Relaxed crystal structures

CsNaMgO2 (C2/c), relaxed in r2SCAN:
{"group": "C2/c", "cell": {"a": 6.569, "b": 10.437, "c": 5.577, "beta": 118.94}, "sites": [["Cs", "4e", 0, 0.1264, 0.25], ["Na", "4e", 0, 0.7657, 0.25], ["Mg", "4e", 0, 0.4926, 0.25], ["O", "8f", 0.1651, 0.3959, 0.0861]]}

Na2Ti2As2O (I4/mmm), relaxed in r2SCAN:
{"group": "I4/mmm", "cell": {"a": 4.064, "c": 15.23}, "sites": [["Na", "4e", 0, 0, 0.319], ["Ti", "4c", 0, 0.5, 0], ["As", "4e", 0, 0, 0.1185], ["O", "2b", 0, 0, 0.5]]}

Na2Ti2Sb2O (I4/mmm), relaxed in r2SCAN:
{"group": "I4/mmm", "cell": {"a": 4.163, "c": 16.538}, "sites": [["Na", "4e", 0, 0, 0.3189], ["Ti", "4c", 0, 0.5, 0], ["Sb", "4e", 0, 0, 0.1214], ["O", "2b", 0, 0, 0.5]]}

Na2V2As2O (I4/mmm), relaxed in r2SCAN:
{"group": "I4/mmm", "cell": {"a": 3.991, "c": 15.091}, "sites": [["Na", "4e", 0, 0, 0.3202], ["V", "4c", 0, 0.5, 0], ["As", "4e", 0, 0, 0.1159], ["O", "2b", 0, 0, 0.5]]}

NaZrSbO (P4/nmm), relaxed in r2SCAN:
{"group": "P4/nmm", "origin": 2, "cell": {"a": 3.846, "c": 10.189}, "sites": [["O", "2a", 0.75, 0.25, 0], ["Na", "2b", 0.75, 0.25, 0.5], ["Zr", "2c", 0.25, 0.25, 0.1096], ["Sb", "2c", 0.25, 0.25, 0.7324]]}

Na2Al2As2O (P-6m2), relaxed in r2SCAN:
{"group": "P-6m2", "cell": {"a": 4.029, "c": 9.637}, "sites": [["O", "1a", 0, 0, 0], ["Al", "2g", 0, 0, 0.1855], ["As", "2h", "1/3", "2/3", 0.2735], ["Na", "1e", "2/3", "1/3", 0], ["Na", "1f", "2/3", "1/3", 0.5]]}

Na2Al2As2O (P-6m2), no spin, relaxed in r2SCAN:
{"group": "P-6m2", "cell": {"a": 4.025, "c": 19.39}, "sites": [["Na", "1e", "2/3", "1/3", 0], ["Na", "1d", "1/3", "2/3", 0.5], ["As", "2h", "1/3", "2/3", 0.1111], ["Al", "2g", 0, 0, 0.1576], ["O", "2g", 0, 0, 0.2509], ["Al", "2g", 0, 0, 0.3432], ["As", "2i", "2/3", "1/3", 0.3875], ["Na", "2h", "1/3", "2/3", 0.2564]]}

Na2Ga2As2O (P-6m2), relaxed in r2SCAN:
{"group": "P-6m2", "cell": {"a": 4.002, "c": 9.944}, "sites": [["O", "1a", 0, 0, 0], ["Ga", "2g", 0, 0, 0.1912], ["As", "2h", "1/3", "2/3", 0.2791], ["Na", "1e", "2/3", "1/3", 0], ["Na", "1f", "2/3", "1/3", 0.5]]}

Na2Ga2As2O (R3m), relaxed in r2SCAN:
{"group": "R3m", "cell": {"a": 4.005, "c": 59.186}, "sites": [["Na", "3a", 0, 0, 0.3333], ["As", "3a", 0, 0, 0.7035], ["Ga", "3a", 0, 0, 0.0516], ["O", "3a", 0, 0, 0.0837], ["Na", "3a", 0, 0, 0.4171], ["Ga", "3a", 0, 0, 0.1158], ["As", "3a", 0, 0, 0.7972], ["Na", "3a", 0, 0, 0.4997], ["As", "3a", 0, 0, 0.2013], ["Ga", "3a", 0, 0, 0.8833], ["O", "3a", 0, 0, 0.9156], ["Na", "3a", 0, 0, 0.2504], ["Ga", "3a", 0, 0, 0.9477], ["As", "3a", 0, 0, 0.6292]]}

Na4Ga3As3O2 (P3m1), no spin, relaxed in r2SCAN:
{"group": "P3m1", "cell": {"a": 4.003, "c": 16.165}, "sites": [["Na", "1b", "1/3", "2/3", 0], ["As", "1c", "2/3", "1/3", 0.1406], ["Ga", "1a", 0, 0, 0.1944], ["O", "1a", 0, 0, 0.3129], ["Na", "1b", "1/3", "2/3", 0.3061], ["Ga", "1a", 0, 0, 0.4302], ["As", "1b", "1/3", "2/3", 0.4864], ["Na", "1c", "2/3", "1/3", 0.6097], ["O", "1a", 0, 0, 0.6956], ["Na", "1b", "1/3", "2/3", 0.7089], ["Ga", "1a", 0, 0, 0.8126], ["As", "1c", "2/3", "1/3", 0.869]]}

Na6Ga5As5O3 (R3m), relaxed in r2SCAN:
{"group": "R3m", "cell": {"a": 4.004, "c": 77.856}, "sites": [["Na", "3a", 0, 0, 0.3333], ["As", "3a", 0, 0, 0.6953], ["Ga", "3a", 0, 0, 0.0398], ["O", "3a", 0, 0, 0.0643], ["Na", "3a", 0, 0, 0.3965], ["Ga", "3a", 0, 0, 0.0888], ["As", "3a", 0, 0, 0.4338], ["Na", "3a", 0, 0, 0.7931], ["O", "3a", 0, 0, 0.1438], ["Na", "3a", 0, 0, 0.4802], ["Ga", "3a", 0, 0, 0.1682], ["As", "3a", 0, 0, 0.8465], ["Na", "3a", 0, 0, 0.5397], ["As", "3a", 0, 0, 0.2335], ["Ga", "3a", 0, 0, 0.9117], ["O", "3a", 0, 0, 0.9364], ["Na", "3a", 0, 0, 0.2706], ["Ga", "3a", 0, 0, 0.9607], ["As", "3a", 0, 0, 0.6388]]}
